Relaxed structures: K4CdBr6

One point defect at a time was put into K4CdBr6: Br vacancy; Cd vacancy; Cu interstitial. The perfect cell has 44 atoms. Its lattice was held, and the atoms relaxed.

K4CdBr6 (R-3c), relaxed in r2SCAN:
{"group": "R-3c", "cell": {"a": 12.764, "c": 15.662}, "sites": [["Br", "36f", 0.0341, 0.1938, 0.3968], ["Cd", "6b", 0, 0, 0], ["K", "6a", 0, 0, 0.25], ["K", "18e", 0, 0.3816, 0.25]]}

K4CdBr6 (R-3c), relaxed in PBEsol:
{"group": "R-3c", "cell": {"a": 12.613, "c": 15.542}, "sites": [["Br", "36f", 0.035, 0.1947, 0.3969], ["Cd", "6b", 0, 0, 0], ["K", "6a", 0, 0, 0.25], ["K", "18e", 0, 0.3836, 0.25]]}

A neutral Br vacancy in K4CdBr6 (R-3c), 44-atom cell, spin-polarized, relaxed in r2SCAN:
43
Lattice="-12.7637 0 0 6.3818 -11.0537 0 6.3818 -3.6846 10.4413" pbc="T T T"
Cd -0.017 -0.007 0.006
Br -7.743 -5.437 0.897
Br -7.13 -1.556 0.961
Br -4.064 -4.072 1.15
K -10.265 -3.089 1.21
K -4.891 -7.38 1.324
K -0.13 -7.36 1.265
K -3.956 -0.532 1.377
Br -4.098 -10.658 1.565
Br -0.738 -2.13 1.644
Br 4.935 -9.298 1.692
Cd -6.399 -3.724 2.623
Br 1.414 -9.171 3.545
Br 0.774 -5.255 3.609
Br -2.279 -7.726 3.689
K 3.796 -6.74 3.672
K -1.512 -11.051 3.89
K 6.48 -11.07 3.939
K -2.452 -4.258 4.031
Br -8.7 -3.337 4.143
Br -5.742 -5.97 4.308
Br -5.022 -1.986 4.287
Cd 0.066 -7.393 5.223
Br 4.857 -12.852 6.064
Br 8.787 -11.371 6.131
K 2.346 -10.674 6.534
K -6.552 -3.73 6.533
K 1.502 -3.607 6.51
K -3.766 -7.918 6.683
Br 2.506 -7.15 6.72
Br -0.716 -9.479 6.872
Br -1.277 -5.614 6.923
Cd 6.309 -10.848 7.715
Br 0.677 -12.62 8.819
Br -4.944 -5.412 8.756
Br 4.044 -4.12 8.906
K 3.962 -14.145 9.071
K 0.27 -7.369 9.136
K 10.236 -11.581 9.163
K 4.908 -7.407 9.265
Br 7.135 -13.071 9.356
Br 3.939 -10.623 9.472
Br 7.865 -9.176 9.594

A neutral Br vacancy in K4CdBr6 (R-3c), 44-atom cell, spin-polarized, relaxed in PBEsol:
43
Lattice="-12.6134 0 0 6.3067 -10.9235 0 6.3067 -3.6412 10.3613" pbc="T T T"
Cd -0.017 -0.007 0.003
Br -7.671 -5.373 0.894
Br -7.045 -1.531 0.965
Br -4.012 -4.031 1.137
K -10.135 -3.037 1.201
K -4.85 -7.291 1.304
K -0.119 -7.274 1.259
K -3.897 -0.546 1.366
Br -4.046 -10.522 1.547
Br -0.726 -2.116 1.627
Br 4.865 -9.187 1.67
Cd -6.324 -3.681 2.604
Br 1.419 -9.061 3.528
Br 0.759 -5.18 3.584
Br -2.253 -7.648 3.663
K 3.751 -6.646 3.654
K -1.474 -10.922 3.865
K 6.398 -10.933 3.9
K -2.437 -4.226 4
Br -8.602 -3.287 4.116
Br -5.669 -5.902 4.263
Br -4.945 -1.96 4.251
Cd 0.066 -7.304 5.186
Br 4.791 -12.689 6.017
Br 8.677 -11.238 6.081
K 2.326 -10.529 6.489
K -6.464 -3.683 6.48
K 1.467 -3.563 6.457
K -3.714 -7.84 6.629
Br 2.47 -7.049 6.671
Br -0.71 -9.377 6.82
Br -1.279 -5.544 6.864
Cd 6.243 -10.755 7.679
Br 0.667 -12.459 8.75
Br -4.876 -5.351 8.69
Br 3.998 -4.081 8.834
K 3.899 -13.958 8.997
K 10.104 -11.464 9.089
K 0.254 -7.278 9.069
K 4.868 -7.318 9.188
Br 7.053 -12.949 9.301
Br 3.892 -10.488 9.399
Br 7.776 -9.066 9.506

A neutral Cd vacancy in K4CdBr6 (R-3c), 44-atom cell, spin-polarized, relaxed in r2SCAN:
{"group": "R-3", "cell": {"a": 12.764, "c": 31.324}, "sites": [["Br", "18f", 0.0316, 0.1932, 0.8014], ["Br", "18f", 0.0369, 0.1947, 0.3019], ["Br", "18f", 0.0443, 0.8488, 0.5508], ["Br", "18f", 0.0527, 0.8381, 0.0565], ["Cd", "3b", 0, 0, 0.5], ["Cd", "6c", 0, 0, 0.2502], ["K", "6c", 0, 0, 0.1223], ["K", "6c", 0, 0, 0.3745], ["K", "18f", 0.003, 0.6065, 0.6275], ["K", "18f", 0.0071, 0.3872, 0.8744]]}

A neutral Cd vacancy in K4CdBr6 (R-3c), 44-atom cell, spin-polarized, relaxed in PBEsol:
{"group": "R-3", "cell": {"a": 12.613, "c": 31.084}, "sites": [["Br", "18f", 0.0325, 0.1943, 0.8011], ["Br", "18f", 0.0397, 0.1963, 0.3019], ["Br", "18f", 0.0492, 0.8522, 0.5505], ["Br", "18f", 0.0579, 0.8373, 0.058], ["Cd", "3b", 0, 0, 0.5], ["Cd", "6c", 0, 0, 0.2504], ["K", "6c", 0, 0, 0.1222], ["K", "6c", 0, 0, 0.3745], ["K", "18f", 0.0034, 0.6009, 0.6282], ["K", "18f", 0.0089, 0.3904, 0.8743]]}

A neutral Cu interstitial in K4CdBr6 (R-3c), 44-atom cell, spin-polarized, relaxed in r2SCAN:
45
Lattice="-12.7637 0 0 6.3818 -11.0537 0 6.3818 -3.6846 10.4413" pbc="T T T"
Cd -6.373 -10.988 0.036
Br -4.246 -4.182 1.062
Br -7.205 -1.556 1.052
Br -7.979 -5.455 1.177
K -3.966 -0.524 1.222
K 0.147 -7.226 1.408
K -10.344 -3.033 1.436
K -5.004 -7.445 1.525
Br -0.912 -2.127 1.532
Br 4.915 -9.276 1.62
Br -4.168 -10.7 1.74
Cd -6.529 -3.689 2.749
Br 1.55 -9.251 3.475
Br -2.316 -7.677 3.474
Br 0.889 -4.967 3.57
K 6.248 -11.138 3.919
K -1.481 -10.943 3.904
K -2.38 -4.276 3.962
K 3.803 -6.826 4.062
Br -4.839 -1.976 4.145
Br -5.675 -5.809 4.359
Br -8.623 -3.188 4.412
Cd -0.012 -7.354 5.253
Br 8.575 -11.487 6.153
Br 5.585 -8.903 6.178
Br 4.829 -12.752 6.326
K 2.315 -10.556 6.416
K -3.864 -7.926 6.408
K 1.4 -3.714 6.613
K -6.233 -3.522 6.582
Br -0.927 -9.678 6.925
Br -1.574 -5.447 6.968
Br 2.371 -7.332 7.552
Cd 6.435 -11.01 7.777
Br 4.181 -3.961 8.75
Br 0.896 -12.502 8.946
Br -4.811 -5.316 8.898
K 5.371 -7.119 8.961
K 10.317 -11.619 9.122
K -0.428 -7.423 9.169
K 3.973 -14.157 9.267
Br 7.899 -9.238 9.375
Cu 2.77 -8.722 9.382
Br 7.145 -13.098 9.5
Br 4.156 -10.597 9.563

A neutral Cu interstitial in K4CdBr6 (R-3c), 44-atom cell, spin-polarized, relaxed in PBEsol:
45
Lattice="-12.6134 0 0 6.3067 -10.9235 0 6.3067 -3.6412 10.3613" pbc="T T T"
Cd -6.296 -10.866 0.038
Br -4.2 -4.12 1.036
Br -7.123 -1.522 1.044
Br -7.909 -5.4 1.179
K -3.913 -0.526 1.216
K 0.151 -7.126 1.392
K -10.223 -2.988 1.45
K -4.968 -7.35 1.508
Br -0.881 -2.131 1.525
Br 4.833 -9.178 1.606
Br -4.114 -10.558 1.73
Cd -6.459 -3.641 2.727
Br -2.282 -7.596 3.44
Br 1.535 -9.1 3.491
Br 0.882 -4.946 3.604
K 6.175 -11.013 3.89
K -1.441 -10.815 3.867
K -2.366 -4.247 3.927
K 3.778 -6.723 4.046
Br -4.765 -1.939 4.105
Br -5.596 -5.744 4.324
Br -8.533 -3.137 4.387
Cd -0.02 -7.279 5.218
Br 8.487 -11.362 6.108
Br 5.522 -8.788 6.123
Br 4.775 -12.621 6.284
K -3.813 -7.863 6.342
K 2.309 -10.437 6.373
K -6.155 -3.476 6.531
K 1.368 -3.66 6.588
Br -0.904 -9.558 6.851
Br -1.547 -5.413 6.89
Br 2.294 -7.25 7.439
Cd 6.361 -10.875 7.716
Br 4.126 -3.935 8.685
Br -4.727 -5.25 8.83
Br 0.873 -12.342 8.881
K 5.32 -7.03 8.879
K 10.194 -11.499 9.043
K -0.448 -7.344 9.115
K 3.919 -13.971 9.203
Br 7.825 -9.125 9.295
Cu 2.723 -8.588 9.284
Br 7.055 -12.943 9.439
Br 4.104 -10.45 9.468
